Relaxed structures: In0.75Ga0.25As0.8125Sb0.1875/In0.125Al0.875Sb on InAs(001)

Each layer is strained to the substrate's lattice, and an alloy is one quasirandom cell.

A superlattice of the two layers (Al20As20Ga6In22Sb28), relaxed in r2SCAN:
96
Lattice="8.6069 0 0 0 8.6069 0 0 0 37.0677" pbc="T T T"
In 8.497 4.3 0.704
Ga 4.41 4.296 0.76
In 4.307 8.605 0.756
In 8.603 8.605 0.752
Sb 2.228 4.329 2.229
As 6.455 0.095 2.28
As 6.372 4.203 2.279
As 2.148 8.586 2.261
Ga 6.431 2.12 3.718
In 6.435 6.472 3.716
In 2.15 2.064 3.835
In 2.155 6.548 3.887
As 4.433 2.086 5.208
As 8.457 2.096 5.189
As 4.353 6.519 5.316
As 8.545 6.513 5.295
In 4.384 4.277 6.672
In 8.516 4.279 6.665
In 4.374 0.026 6.888
In 8.521 0.027 6.887
As 2.154 0.008 8.33
Sb 2.145 4.29 8.279
As 6.436 0.003 8.536
Sb 6.454 4.306 8.514
In 2.169 2.08 9.936
Ga 6.441 2.054 9.927
In 2.169 6.522 9.94
Ga 6.442 6.558 9.941
As 8.492 2.092 11.3
As 8.484 6.517 11.336
As 4.426 2.181 11.365
As 4.436 6.42 11.401
Ga 4.467 4.277 12.718
In 8.449 4.284 12.751
In 4.369 0.02 12.914
In 8.535 0.024 12.924
Sb 2.263 4.296 14.14
As 2.151 0.015 14.343
As 6.337 4.205 14.343
As 6.446 0.098 14.532
In 2.187 6.485 15.841
In 2.183 2.132 15.88
Ga 6.407 2.194 15.863
In 6.407 6.407 15.855
As 8.5 2.268 17.247
As 0.007 6.348 17.301
As 4.399 2.159 17.38
As 4.285 6.46 17.438
Al 4.321 0.01 18.705
In 8.587 0.015 18.684
Al 4.299 4.304 18.713
Al 8.606 4.301 18.672
Sb 6.464 4.391 20.228
Sb 2.231 0.023 20.336
Sb 2.139 4.281 20.273
Sb 6.371 8.526 20.332
Al 2.16 6.44 21.849
Al 2.161 2.168 21.891
In 6.449 2.185 21.906
Al 6.448 6.428 21.908
Sb 0.015 6.452 23.442
Sb 0.089 2.153 23.533
Sb 4.217 2.161 23.547
Sb 4.29 6.442 23.456
Al 0.018 4.323 25.047
Al 0.015 8.586 25.044
Al 4.291 8.585 25.045
Al 4.291 4.322 25.05
Sb 2.161 4.313 26.61
Sb 6.451 4.305 26.59
Sb 2.153 8.597 26.62
Sb 6.457 8.604 26.599
Al 2.166 2.16 28.164
Al 6.447 2.157 28.167
Al 2.165 6.447 28.16
Al 6.446 6.449 28.163
Sb 0.009 2.219 29.703
Sb 0.016 6.386 29.678
Sb 4.292 6.455 29.73
Sb 4.301 2.148 29.755
Al 0.027 4.318 31.314
Al 4.291 4.317 31.302
Al 4.273 8.59 31.307
In 0.047 8.592 31.37
Sb 6.458 4.385 32.817
Sb 2.166 4.318 32.91
Sb 6.349 8.513 32.907
Sb 2.279 8.596 33.054
Al 2.206 2.202 34.525
In 6.422 2.167 34.491
Al 6.422 6.426 34.503
Al 2.2 6.406 34.577
Sb 8.578 6.463 36.024
Sb 0.082 2.138 36.063
Sb 4.245 2.252 36.201
Sb 4.351 6.348 36.164
